Relaxed point defects in GaInO3 (Pna21)

Each is one defect in a periodic cell, named by the atoms that it adds and removes. Nearby atoms may have rearranged, and its site needn't be the most stable one. Unless it was free, the lattice is the bulk crystal's, which may come from another functional.

O in place of one In atom (Ga16In15O49, charge -5), loosely relaxed in r2SCAN:
80
Lattice="5.3675 9.0385 0 5.3675 -9.0385 0 5.3675 0 -9.8313" pbc="T T T"
Ga 11.649 -2.906 -9.764
Ga 8.916 -1.501 -9.795
In 6.27 0.338 -9.778
Ga 11.521 6.011 -9.819
O 13.367 -2.664 -8.737
O 10.757 -1.648 -8.656
O 10.776 -4.462 -8.636
O 8.106 -2.838 -8.586
O 13.325 0.065 -8.576
O 10.83 4.672 -8.553
O 10.81 7.454 -8.644
O 8.017 -0.049 -8.544
O 10.604 -7.381 -8.392
O 7.903 2.847 -8.432
O 13.325 3.013 -8.32
O 10.69 1.479 -8.176
Ga 11.513 3.121 -7.894
Ga 8.873 -7.574 -7.82
Ga 8.885 1.462 -7.808
Ga 6.258 3.116 -7.792
In 12.438 -1.312 -7.171
In 9.676 5.798 -7.223
In 9.784 -3.184 -7.135
In 7.063 -1.389 -7.084
O 11.661 -3.023 -6.241
O 8.95 -1.534 -6.215
O 8.911 7.439 -6.206
O 6.137 -2.959 -6.136
O 8.836 -7.632 -5.96
O 11.473 3.005 -6.011
O 8.986 -4.687 -5.92
O 6.246 0.105 -5.853
O 8.801 1.466 -5.929
O 6.124 2.99 -5.918
O 8.903 4.33 -5.946
O 11.611 0.021 -5.827
In 7.154 -4.288 -4.968
Ga 9.801 2.999 -4.965
Ga 9.757 -6.069 -4.909
Ga 12.416 1.39 -4.916
Ga 7.123 1.452 -4.903
In 4.46 -0.365 -4.835
In 7.205 4.839 -4.827
In 9.858 -0.474 -4.734
O 7.87 -6.249 -4.003
O 10.583 1.533 -3.896
O 5.22 1.609 -3.769
O 7.945 2.86 -3.801
O 5.369 -4.677 -3.741
O 8.215 -2.823 -3.691
O 5.443 4.377 -3.66
O 2.687 0.022 -3.596
O 8.042 0.063 -3.589
O 10.847 -1.818 -3.439
O 5.455 -1.632 -3.444
O 8.267 6.091 -3.426
Ga 7.191 7.529 -2.852
Ga 7.196 -1.524 -2.836
Ga 4.69 -3.196 -2.723
Ga 9.58 -3.564 -2.634
In 9.24 1.471 -2.227
In 6.358 3.158 -2.151
In 3.658 1.498 -2.067
In 6.735 -5.517 -2.033
O 3.433 3.89 -1.994
O 6.571 -3.468 -1.664
O 4.751 -5.874 -1.335
O 1.738 1.593 -1.336
O 7.636 1.892 -1.063
O 1.82 -1.462 -0.965
O 7.266 -1.13 -1.016
O 4.398 -0.247 -1.017
O 7.076 4.758 -1.019
O 4.547 6.26 -0.988
O 4.275 -3.029 -0.889
O 9.875 -0.019 -0.934
O 5.104 2.265 -0.833
In 3.48 -4.87 -0.058
Ga 8.955 -1.39 -0.052
In 6.19 0.569 -0.148

O in place of one In atom (Ga16In15O49, charge -2, atomic moments summing to 0.9 μB), loosely relaxed in r2SCAN:
80
Lattice="5.3675 9.0385 0 5.3675 -9.0385 0 5.3675 0 -9.8313" pbc="T T T"
Ga 11.614 -2.978 -9.824
In 11.532 0.228 -9.76
In 8.865 4.315 -9.8
O 8.207 -2.771 -8.685
O 13.541 -2.794 -8.702
O 10.864 -1.605 -8.694
O 10.865 7.465 -8.747
O 10.679 -4.433 -8.609
O 8.017 -0.016 -8.61
O 13.356 0.002 -8.591
O 10.682 4.597 -8.575
O 10.6 1.666 -8.475
O 10.634 -7.406 -8.442
O 7.961 2.958 -8.41
O 13.349 2.994 -8.368
Ga 6.209 3.135 -7.869
Ga 11.59 3.129 -7.859
Ga 8.897 -7.571 -7.844
Ga 8.883 1.438 -7.837
In 7.145 -1.351 -7.139
In 12.507 -1.362 -7.085
In 9.788 5.845 -7.072
In 9.82 -3.205 -7.046
O 11.735 -3.065 -6.247
O 6.298 -2.994 -6.219
O 9.005 7.522 -6.216
O 8.966 -1.581 -6.147
O 8.807 -7.577 -5.991
O 8.905 -4.762 -6.04
O 8.869 1.408 -5.993
O 6.194 2.967 -6.018
O 11.494 2.991 -5.99
O 6.312 0.103 -5.921
O 11.633 0.094 -5.887
O 8.959 4.357 -5.899
Ga 9.845 -6.012 -4.996
Ga 7.103 1.478 -4.964
Ga 9.775 2.938 -4.988
In 7.207 -4.29 -4.919
In 4.519 -0.272 -4.872
Ga 12.477 1.449 -4.917
In 9.921 -0.401 -4.775
In 7.207 4.726 -4.783
O 5.333 4.4 -3.962
O 7.885 -6.175 -3.857
O 5.198 1.555 -3.941
O 8.09 2.778 -3.918
O 10.651 1.608 -3.804
O 5.394 -4.584 -3.67
O 8.095 0.011 -3.632
O 2.694 0.083 -3.639
O 5.529 -1.626 -3.493
O 8.199 6.162 -3.517
O 8.17 -3.053 -3.428
O 10.811 -1.806 -3.428
Ga 4.549 -3.096 -2.92
Ga 7.282 -1.513 -2.916
Ga 7.167 7.614 -2.945
Ga 9.859 -3.604 -2.726
In 8.882 1.524 -2.289
In 6.36 -5.84 -2.198
In 3.822 1.586 -2.228
O 6.604 1.482 -1.812
O 4.198 3.571 -1.718
O 4.488 -6.018 -1.287
O 1.926 1.64 -1.239
O 1.86 -1.406 -1.058
O 7.052 -4.298 -0.954
O 4.542 -2.935 -1.041
O 7.238 -1.42 -1.031
O 4.408 -0.039 -0.986
O 9.704 0.029 -0.997
O 7.089 4.782 -1.005
O 4.53 6.134 -0.976
O 7.174 2.155 -0.711
Ga 3.557 -1.426 -0.059
In 0.837 0.341 -0.073
In 3.459 -4.727 -0.049
Ga 8.992 -1.425 -0.046
Ga 6.263 6.07 -0.049

O in place of one In atom (Ga16In15O49, charge -4, atomic moments summing to 0.9 μB), loosely relaxed in r2SCAN:
80
Lattice="5.3675 9.0385 0 5.3675 -9.0385 0 5.3675 0 -9.8313" pbc="T T T"
Ga 11.672 -2.91 -9.772
Ga 8.933 -1.486 -9.78
In 6.248 0.319 -9.774
Ga 11.541 6.003 -9.81
O 13.381 -2.673 -8.72
O 10.763 -1.637 -8.663
O 10.771 -4.455 -8.628
O 8.119 -2.85 -8.596
O 13.321 0.063 -8.575
O 10.825 7.456 -8.647
O 8.027 -0.053 -8.549
O 10.858 4.676 -8.536
O 10.605 -7.397 -8.382
O 7.896 2.861 -8.442
O 13.332 2.999 -8.35
O 10.686 1.509 -8.206
Ga 11.539 3.128 -7.878
Ga 8.873 -7.577 -7.815
Ga 8.878 1.479 -7.825
Ga 6.251 3.112 -7.801
In 12.444 -1.312 -7.164
In 9.683 5.797 -7.224
In 9.795 -3.184 -7.119
In 7.069 -1.387 -7.082
O 11.664 -3.01 -6.224
O 8.943 -1.553 -6.19
O 8.918 7.439 -6.204
O 6.137 -2.947 -6.122
O 11.501 2.993 -5.991
O 8.929 4.315 -5.95
O 8.83 -7.605 -5.942
O 8.976 -4.691 -5.915
O 6.249 0.114 -5.854
O 8.814 1.459 -5.937
O 6.137 2.995 -5.923
O 11.63 0.04 -5.824
In 7.151 -4.274 -4.955
Ga 9.805 2.989 -4.953
Ga 9.782 -6.059 -4.927
Ga 12.424 1.427 -4.918
Ga 7.127 1.459 -4.915
In 4.475 -0.374 -4.844
In 9.867 -0.426 -4.77
In 7.235 4.831 -4.848
O 7.869 -6.216 -3.933
O 10.585 1.541 -3.869
O 5.214 1.627 -3.765
O 7.942 2.846 -3.796
O 5.364 -4.687 -3.728
O 8.219 -2.86 -3.651
O 5.461 4.409 -3.686
O 2.696 0.017 -3.6
O 8.053 0.046 -3.6
O 10.846 -1.801 -3.438
O 5.472 -1.642 -3.436
O 8.269 6.093 -3.435
Ga 7.213 -1.521 -2.839
Ga 7.206 7.524 -2.849
Ga 9.737 -3.391 -2.717
Ga 4.686 -3.198 -2.733
In 9.164 1.444 -2.218
In 6.312 3.168 -2.16
In 3.63 1.43 -2.116
In 6.637 -5.589 -2.024
O 3.509 3.868 -2.038
O 6.602 -3.581 -1.634
O 4.651 -5.915 -1.314
O 1.729 1.578 -1.329
O 7.472 1.784 -1.128
O 1.841 -1.456 -0.969
O 7.246 -1.196 -1.006
O 4.414 -0.213 -1.006
O 7.084 4.749 -1.027
O 4.564 6.239 -0.984
O 4.315 -2.991 -0.901
O 9.847 -0.032 -0.936
O 4.93 2.414 -0.849
In 6.154 0.543 -0.111
In 3.488 -4.8 -0.025
Ga 8.951 -1.41 -0.044

Ga in place of one O atom (Ga17In16O47, charge +1), loosely relaxed in r2SCAN:
80
Lattice="5.3675 9.0385 0 5.3675 -9.0385 0 5.3675 0 -9.8313" pbc="T T T"
Ga 11.666 6.039 -9.829
Ga 14.294 -1.445 -9.735
O 8.175 -2.886 -8.737
O 10.729 -4.5 -8.582
O 13.469 -2.847 -8.623
O 10.841 -1.701 -8.64
O 8.069 -0.105 -8.569
O 10.747 4.564 -8.633
O 10.88 7.382 -8.632
O 13.354 -0.073 -8.548
O 10.662 -7.476 -8.441
O 10.665 1.644 -8.44
O 7.996 2.884 -8.447
O 13.384 2.976 -8.363
Ga 8.912 -7.636 -7.944
Ga 8.935 1.392 -7.864
Ga 6.254 3.053 -7.89
Ga 11.62 3.115 -7.828
In 9.774 -3.156 -7.262
In 7.14 -1.367 -7.073
In 12.443 -1.426 -7.069
In 9.874 5.845 -7.144
O 6.367 -3.086 -6.224
O 8.804 -7.684 -6.056
O 8.936 -1.714 -6.072
O 8.867 7.284 -6.098
O 8.88 1.377 -5.998
O 6.191 2.869 -6.031
O 11.615 2.993 -5.961
O 9.107 4.234 -6.042
O 11.489 -3.037 -5.94
O 6.248 0.061 -5.885
O 11.639 0.087 -5.925
O 9.219 -4.645 -5.691
Ga 4.418 2.676 -5.173
Ga 7.147 1.411 -4.969
Ga 9.893 2.915 -4.973
In 4.451 -0.38 -4.935
In 9.869 -0.304 -4.901
Ga 12.437 1.427 -4.902
In 7.544 4.667 -4.853
In 7.232 -4.264 -4.807
Ga 10.512 -3.844 -4.448
O 7.958 -6.204 -3.864
O 5.264 1.618 -3.852
O 8.123 2.718 -3.868
O 10.7 1.615 -3.817
O 5.36 -4.59 -3.657
O 2.698 0.079 -3.685
O 8.03 0.053 -3.662
O 5.323 -1.52 -3.41
O 8.172 6.181 -3.447
O 7.849 -2.85 -3.313
O 10.75 -1.297 -3.244
Ga 4.531 -3.1 -2.871
Ga 7.182 7.661 -2.892
Ga 7.032 -1.288 -2.848
Ga 9.617 -2.801 -2.684
In 6.342 3.318 -2.387
In 6.327 -5.863 -2.175
In 8.979 1.334 -2.191
In 3.671 1.368 -2.219
O 4.468 3.128 -1.5
O 4.481 -6.084 -1.277
O 1.835 1.562 -1.266
O 7.106 1.677 -1.33
O 7.147 -4.374 -0.952
O 4.588 -3.015 -0.998
O 1.888 -1.473 -1.007
O 7.198 -1.426 -0.968
O 4.458 -0.106 -0.96
O 7.107 4.729 -1.036
O 9.748 -0.096 -0.878
O 4.484 6.116 -0.866
In 3.514 -4.792 -0.051
Ga 6.326 -3.017 -0.004
Ga 3.62 -1.475 -0.032
In 0.875 0.259 -0.012
In 6.247 0.357 -0.012
In 3.571 4.209 -0.007

Ga in place of one O atom (Ga17In16O47, charge +3), loosely relaxed in r2SCAN:
80
Lattice="5.3675 9.0385 0 5.3675 -9.0385 0 5.3675 0 -9.8313" pbc="T T T"
In 8.903 -4.774 -9.817
Ga 9.055 -1.501 -9.754
In 8.885 4.24 -9.803
Ga 11.631 5.931 -9.718
In 6.165 0.487 -9.497
O 8.075 -2.808 -8.768
O 13.545 -2.826 -8.674
O 10.838 -1.651 -8.737
O 13.459 0.008 -8.655
O 10.805 7.417 -8.686
O 8.035 -0.07 -8.566
O 10.741 -4.365 -8.505
O 7.882 2.823 -8.491
O 10.67 4.592 -8.55
O 13.276 3.012 -8.382
O 10.549 -7.289 -8.273
O 10.673 1.551 -8.318
Ga 8.804 -7.516 -7.785
Ga 8.906 1.42 -7.81
Ga 11.547 3.116 -7.79
Ga 6.23 3.184 -7.763
In 12.472 -1.338 -7.358
In 7.149 -1.4 -7.08
In 9.89 -3.205 -6.951
In 9.733 5.884 -7.022
O 6.223 -2.971 -6.155
O 9.01 -1.553 -6.205
O 6.316 0.165 -5.962
O 8.948 4.277 -5.984
O 8.764 7.483 -5.991
O 8.808 -7.535 -5.925
O 8.95 -4.673 -5.859
O 11.757 -2.813 -5.94
O 8.845 1.481 -5.94
O 6.146 3.042 -5.906
O 11.54 2.978 -5.915
O 11.756 -0.093 -5.745
Ga 9.759 -6.018 -4.871
In 7.166 -4.248 -4.852
In 4.589 -0.204 -4.903
In 9.797 -0.217 -4.895
Ga 7.115 1.469 -4.898
Ga 12.48 1.49 -4.901
Ga 9.816 3.019 -4.915
In 7.228 4.596 -4.842
Ga 7.265 7.488 -4.587
O 5.238 1.641 -3.782
O 10.607 1.614 -3.808
O 7.95 2.817 -3.757
O 7.913 -6.188 -3.736
O 2.68 0.013 -3.737
O 5.326 -4.597 -3.64
O 8.035 0.06 -3.638
O 5.355 4.431 -3.637
O 8.073 6.098 -3.579
O 8.172 -2.897 -3.494
O 5.442 -1.603 -3.491
O 10.931 -1.552 -3.473
Ga 4.43 -3.063 -2.937
Ga 9.905 -3.105 -2.921
Ga 7.179 -1.442 -2.906
In 6.293 -5.903 -2.169
In 3.575 1.267 -2.203
In 8.987 1.357 -2.164
In 6.242 3.187 -2.113
Ga 6.49 8.111 -1.882
O 1.592 1.221 -1.456
O 7.167 1.595 -1.243
O 4.402 2.863 -1.2
O 4.528 -6.164 -1.12
O 9.998 -0.219 -1.082
O 7.116 -4.405 -0.976
O 4.534 -3.034 -1.04
O 7.271 -1.486 -1.02
O 4.405 -0.187 -0.98
O 7.12 4.718 -0.996
O 4.566 6.004 -1.032
Ga 6.281 -3.016 -0.091
Ga 9.041 -1.501 -0.042
In 6.192 0.32 -0.032

Ga in place of one O atom (Ga17In16O47, charge +5), loosely relaxed in r2SCAN:
80
Lattice="5.3675 9.0385 0 5.3675 -9.0385 0 5.3675 0 -9.8313" pbc="T T T"
Ga 8.963 -1.468 -9.82
In 8.753 -4.67 -9.658
Ga 11.703 -6.103 -9.52
O 10.475 -7.355 -8.938
O 13.467 -3.002 -8.796
O 10.777 7.347 -8.763
O 8.153 -2.833 -8.695
O 10.834 -1.708 -8.681
O 10.847 -4.569 -8.604
O 13.416 -0.105 -8.642
O 7.971 -0.036 -8.633
O 10.714 4.592 -8.591
O 10.589 1.588 -8.431
O 13.29 2.939 -8.386
O 7.885 2.989 -8.429
Ga 8.935 -7.604 -7.947
Ga 8.861 1.393 -7.845
Ga 11.525 3.073 -7.85
Ga 7.041 4.133 -7.159
In 9.809 -3.163 -7.118
In 7.113 -1.304 -7.089
In 12.446 -1.328 -7.122
In 9.8 5.904 -7.125
O 11.816 -3.261 -6.379
O 8.958 -1.578 -6.181
O 8.871 7.448 -6.169
O 8.91 -7.563 -6.068
O 6.207 -2.881 -6.145
O 8.725 4.332 -6.072
O 9.008 -4.676 -5.968
O 6.215 0.223 -6.028
O 8.815 1.511 -5.968
O 11.455 3.029 -5.956
O 11.609 0.156 -5.938
O 6.242 3.072 -5.852
Ga 12.583 1.484 -5.131
Ga 9.85 -6.025 -5.009
In 7.218 -4.229 -5.045
Ga 7.053 1.501 -4.969
Ga 9.694 3.027 -4.994
In 4.515 -0.297 -4.946
In 9.842 -0.251 -4.924
In 7.169 4.839 -4.559
O 7.948 -6.21 -3.932
O 7.976 0.007 -3.752
O 5.229 1.638 -3.807
O 5.238 -4.574 -3.743
O 2.619 0.122 -3.684
O 10.47 1.716 -3.682
O 7.942 2.856 -3.734
O 10.824 -1.68 -3.638
O 5.311 4.427 -3.615
O 5.397 -1.568 -3.468
O 8.033 -3.043 -3.44
O 8.157 6.213 -3.44
Ga 9.813 -3.09 -2.975
Ga 7.15 -1.475 -2.972
Ga 7.134 7.67 -2.952
Ga 4.51 -3.064 -2.89
In 6.384 -5.894 -2.588
In 8.899 1.228 -2.292
In 3.574 1.276 -2.207
In 6.231 3.098 -2.166
O 9.765 -0.276 -1.188
O 4.396 2.853 -1.241
O 6.939 -7.308 -1.126
O 7.184 -1.565 -1.066
O 1.874 -1.5 -1.071
O 7.291 1.666 -1.126
O 4.532 6.004 -1.094
O 4.545 -3.172 -1.005
O 4.443 -0.186 -1.002
O 7.113 4.659 -1.042
O 6.926 -4.672 -0.915
Ga 6.277 -3.023 -0.055
Ga 8.908 -1.511 -0.066
In 0.755 0.054 -0.068
In 3.632 4.318 -0.09
Ga 6.252 6.006 -0.072
In 6.215 0.282 -0.008

Ga in place of one O atom (Ga17In16O47, charge -1), loosely relaxed in r2SCAN:
80
Lattice="5.3675 9.0385 0 5.3675 -9.0385 0 5.3675 0 -9.8313" pbc="T T T"
Ga 11.713 -3.002 -9.83
Ga 9.013 -1.49 -9.826
In 6.282 0.281 -9.814
In 11.634 0.299 -9.802
Ga 11.673 6.09 -9.788
In 8.967 -4.779 -9.719
Ga 14.356 -1.449 -9.73
O 13.5 -2.872 -8.654
O 8.201 -2.825 -8.672
O 10.873 -1.661 -8.663
O 10.898 7.441 -8.65
O 10.801 -4.448 -8.581
O 8.078 -0.08 -8.586
O 13.411 -0.101 -8.559
O 10.697 4.577 -8.573
O 10.651 -7.397 -8.46
O 10.646 1.652 -8.482
O 13.294 2.832 -8.495
O 8.044 2.911 -8.49
Ga 8.916 -7.644 -7.894
Ga 8.934 1.398 -7.853
Ga 6.317 3.089 -7.902
Ga 11.606 3.11 -7.819
In 9.815 -3.188 -7.084
In 7.126 -1.397 -7.094
In 12.448 -1.407 -7.058
In 9.742 5.77 -7.032
O 8.769 -4.758 -6.257
O 6.222 -2.998 -6.152
O 8.953 -1.598 -6.152
O 8.935 7.453 -6.199
O 6.224 2.933 -6.056
O 8.795 -7.596 -6.018
O 11.6 -3.018 -6.049
O 6.272 0.117 -6.006
O 11.635 0.153 -5.968
O 8.839 1.428 -6.005
O 11.467 3.018 -5.964
O 8.847 4.329 -5.865
Ga 9.803 -6.118 -5.347
In 7.208 -4.262 -4.878
In 4.511 -0.329 -4.935
In 9.855 -0.251 -4.94
Ga 7.085 1.367 -4.89
Ga 12.394 1.478 -4.891
Ga 9.75 2.992 -4.921
In 7.108 4.701 -4.728
O 5.338 1.295 -3.811
O 10.626 1.582 -3.825
O 8.132 2.653 -3.836
O 7.688 -6.145 -3.747
O 5.306 -4.591 -3.658
O 8.035 0.02 -3.672
O 2.636 0.089 -3.702
O 7.948 -2.765 -3.497
O 8.116 6.174 -3.454
O 5.308 -1.585 -3.41
O 10.753 -1.4 -3.375
Ga 4.52 4.059 -3.386
Ga 4.469 -3.133 -2.874
Ga 7.028 -1.325 -2.875
Ga 7.165 7.657 -2.906
Ga 9.714 -2.828 -2.793
In 3.714 1.273 -2.26
In 6.282 -5.862 -2.152
In 9.032 1.276 -2.21
In 6.677 3.327 -2.216
O 4.483 3.122 -1.606
O 4.41 -6.048 -1.289
O 7.165 1.575 -1.292
O 1.883 1.571 -1.249
O 7.163 -4.347 -0.997
O 4.59 -3.026 -0.988
O 1.904 -1.468 -1.022
O 7.245 -1.449 -0.995
O 4.483 -0.134 -0.948
O 9.822 -0.11 -0.904
O 4.534 6.153 -0.879
O 7.176 4.719 -0.805
In 3.598 4.272 -0.051

Ga in place of one O atom (Ga17In16O47, charge +4, atomic moments summing to 0.6 μB), loosely relaxed in r2SCAN:
80
Lattice="5.3675 9.0385 0 5.3675 -9.0385 0 5.3675 0 -9.8313" pbc="T T T"
Ga 11.652 -6.099 -9.517
O 10.589 -7.419 -8.752
O 13.492 -2.977 -8.784
O 8.177 -2.929 -8.779
O 10.841 -1.709 -8.697
O 10.811 7.334 -8.74
O 10.909 -4.552 -8.572
O 7.994 -0.071 -8.623
O 13.417 -0.098 -8.627
O 10.727 4.586 -8.598
O 10.598 1.59 -8.427
O 13.329 2.945 -8.409
O 7.883 2.991 -8.437
Ga 8.947 -7.601 -7.923
Ga 8.856 1.401 -7.875
Ga 11.567 3.072 -7.876
In 9.764 -3.217 -7.179
Ga 7.016 4.135 -7.17
In 7.114 -1.303 -7.077
In 12.437 -1.341 -7.115
In 9.804 5.907 -7.125
O 11.785 -3.26 -6.366
O 8.966 -1.613 -6.195
O 8.876 7.459 -6.168
O 6.217 -2.892 -6.15
O 8.719 4.335 -6.082
O 8.875 -7.55 -6.034
O 6.229 0.207 -5.98
O 8.808 1.505 -5.994
O 11.461 3.036 -5.983
O 8.988 -4.679 -5.944
O 11.604 0.144 -5.934
O 6.236 3.073 -5.843
Ga 12.525 1.497 -5.092
Ga 9.837 -6.024 -5.003
In 7.208 -4.228 -5.009
Ga 7.07 1.509 -4.966
Ga 9.698 3.024 -5.043
In 4.493 -0.268 -4.936
In 9.832 -0.265 -4.932
In 7.163 4.843 -4.56
O 7.881 -6.196 -3.877
O 5.245 -4.554 -3.777
O 5.202 1.655 -3.793
O 10.498 1.704 -3.763
O 7.951 2.866 -3.751
O 2.603 0.125 -3.668
O 8.016 0.052 -3.715
O 10.823 -1.686 -3.63
O 5.296 4.432 -3.62
O 5.418 -1.534 -3.481
O 8.168 6.227 -3.464
O 8.037 -3.006 -3.432
Ga 9.812 -3.088 -2.952
Ga 7.166 -1.429 -2.964
Ga 4.529 -3.035 -2.926
Ga 7.131 7.664 -2.943
In 6.276 -5.894 -2.536
In 3.523 1.299 -2.181
In 8.945 1.323 -2.242
In 6.195 3.074 -2.189
O 9.775 -0.233 -1.157
O 4.386 2.851 -1.216
O 6.924 -7.323 -1.109
O 7.194 -1.551 -1.062
O 1.864 -1.505 -1.069
O 7.242 1.638 -1.149
O 7.067 4.661 -1.106
O 4.529 6.016 -1.073
O 4.579 -3.116 -1.046
O 4.417 -0.179 -1.005
O 6.949 -4.662 -0.901
In 3.432 -4.825 -0.072
Ga 6.29 -3.018 -0.059
Ga 8.916 -1.497 -0.066
In 3.627 4.321 -0.075
Ga 3.604 -1.52 -0.029
In 0.773 0.046 -0.03
In 6.195 0.269 -0.002
Ga 6.285 5.979 -0.047

In in place of one O atom (Ga16In17O47, charge +1), loosely relaxed in r2SCAN:
80
Lattice="5.3675 9.0385 0 5.3675 -9.0385 0 5.3675 0 -9.8313" pbc="T T T"
In 8.934 4.174 -9.465
O 10.821 -4.5 -8.681
O 8.22 -2.893 -8.746
O 13.445 -2.895 -8.665
O 10.853 -1.672 -8.709
O 10.881 7.39 -8.681
O 8.099 -0.139 -8.579
O 13.374 -0.094 -8.624
O 10.813 4.595 -8.552
O 10.635 1.682 -8.526
O 10.646 -7.502 -8.434
O 7.918 2.77 -8.392
O 13.391 2.926 -8.407
Ga 8.902 -7.674 -7.918
Ga 8.964 1.336 -7.849
Ga 6.188 3.027 -7.849
Ga 11.648 3.084 -7.845
In 9.824 -3.169 -7.305
In 12.432 -1.371 -7.107
In 7.208 -1.332 -7.05
In 9.881 5.946 -7.115
O 6.311 -2.92 -6.157
O 8.884 7.446 -6.168
O 11.544 -2.996 -6.056
O 9.067 4.311 -6.071
O 8.841 -7.609 -6.03
O 9.029 -1.708 -6.026
O 11.644 0.212 -6.034
O 8.882 1.442 -5.998
O 6.161 2.977 -5.986
O 11.59 3.021 -5.984
O 6.276 0.148 -5.911
O 9.11 -4.581 -5.828
Ga 9.753 -6.196 -5.146
In 7.158 -4.303 -4.953
Ga 7.139 1.48 -4.957
Ga 9.85 2.998 -4.971
In 4.498 -0.319 -4.92
In 9.906 -0.174 -4.919
Ga 12.477 1.444 -4.917
In 7.436 4.734 -4.903
In 10.259 -3.271 -4.23
O 7.955 -6.16 -3.855
O 8.095 2.78 -3.873
O 10.709 1.661 -3.83
O 5.253 1.778 -3.807
O 5.354 -4.598 -3.684
O 2.73 0.13 -3.69
O 8.055 0.085 -3.693
O 7.963 -2.936 -3.501
O 5.423 -1.512 -3.454
O 10.894 -1.409 -3.536
O 8.227 6.214 -3.507
Ga 4.572 -3.069 -2.92
Ga 7.174 -1.365 -2.942
Ga 7.234 7.67 -2.923
In 6.324 3.387 -2.407
In 6.263 -5.934 -2.224
Ga 8.913 -4.047 -2.217
In 8.91 1.345 -2.166
In 3.68 1.414 -2.203
O 7.016 1.7 -1.357
O 4.327 3.303 -1.448
O 4.459 -6.092 -1.267
O 1.843 1.574 -1.248
O 7.327 -4.371 -1.113
O 4.644 -3.036 -1.04
O 1.891 -1.475 -1.037
O 7.244 -1.484 -1.048
O 4.448 -0.101 -1.001
O 9.787 -0.122 -0.975
O 7.112 4.733 -1.029
O 4.446 6.007 -0.864
Ga 3.632 -1.488 -0.06
In 6.248 0.31 -0.051
Ga 6.249 6.044 -0.06
In 3.513 -4.775 -0.049
Ga 6.365 -3.025 -0.05
Ga 8.968 -1.492 -0.018
In 0.872 0.248 -0.015

In in place of one O atom (Ga16In17O47, charge +3), loosely relaxed in r2SCAN:
80
Lattice="5.3675 9.0385 0 5.3675 -9.0385 0 5.3675 0 -9.8313" pbc="T T T"
In 8.911 -4.787 -9.796
Ga 9.026 -1.487 -9.761
In 8.876 4.253 -9.791
Ga 11.637 5.896 -9.656
In 6.12 0.487 -9.548
O 10.82 -1.656 -8.763
O 8.111 -2.831 -8.715
O 13.563 -2.817 -8.684
O 13.439 0.022 -8.658
O 10.827 7.4 -8.682
O 8.002 -0.057 -8.57
O 10.741 -4.376 -8.515
O 7.895 2.856 -8.455
O 10.667 4.578 -8.526
O 13.274 3.001 -8.365
O 10.553 -7.313 -8.262
O 10.664 1.53 -8.307
Ga 8.807 -7.527 -7.772
Ga 8.89 1.414 -7.81
Ga 11.54 3.091 -7.785
Ga 6.221 3.174 -7.76
In 12.457 -1.34 -7.41
In 7.139 -1.379 -7.073
In 9.851 -3.202 -6.989
In 9.725 5.887 -7.017
O 9.01 -1.538 -6.215
O 6.21 -2.952 -6.142
O 11.759 -2.834 -6.01
O 8.749 7.497 -6.008
O 8.79 -7.548 -5.905
O 8.947 -4.669 -5.857
O 6.307 0.163 -5.937
O 8.839 1.486 -5.934
O 6.137 3.035 -5.899
O 11.529 2.98 -5.908
O 8.942 4.307 -5.944
O 11.751 -0.09 -5.766
Ga 9.751 -6.018 -4.872
In 7.156 -4.248 -4.86
In 4.574 -0.207 -4.89
In 9.789 -0.223 -4.882
Ga 7.113 1.471 -4.89
Ga 12.452 1.496 -4.885
Ga 9.801 3.019 -4.905
In 7.202 4.603 -4.843
Ga 7.221 7.483 -4.701
O 5.22 1.637 -3.775
O 10.613 1.61 -3.808
O 7.948 2.83 -3.755
O 7.916 -6.194 -3.734
O 2.642 -0.027 -3.694
O 5.317 -4.6 -3.636
O 10.91 -1.61 -3.557
O 8.023 0.064 -3.631
O 5.351 4.424 -3.634
O 8.034 6.154 -3.557
O 8.152 -2.904 -3.491
O 5.425 -1.607 -3.491
Ga 4.42 -3.071 -2.945
Ga 9.892 -3.1 -2.926
Ga 7.166 -1.444 -2.913
In 6.294 -5.895 -2.159
In 3.611 1.342 -2.198
In 9.003 1.329 -2.147
In 6.277 3.22 -2.107
In 6.906 7.926 -1.94
O 1.669 1.308 -1.391
O 7.182 1.619 -1.239
O 4.455 2.902 -1.168
O 4.527 -6.161 -1.125
O 4.519 -3.039 -1.051
O 9.969 -0.212 -1.054
O 7.123 -4.39 -0.988
O 7.258 -1.486 -1.027
O 4.407 -0.166 -0.995
O 7.145 4.744 -0.983
O 4.582 5.997 -1.033
Ga 6.258 -3.013 -0.123
Ga 9.045 -1.512 -0.07
In 6.188 0.336 -0.052
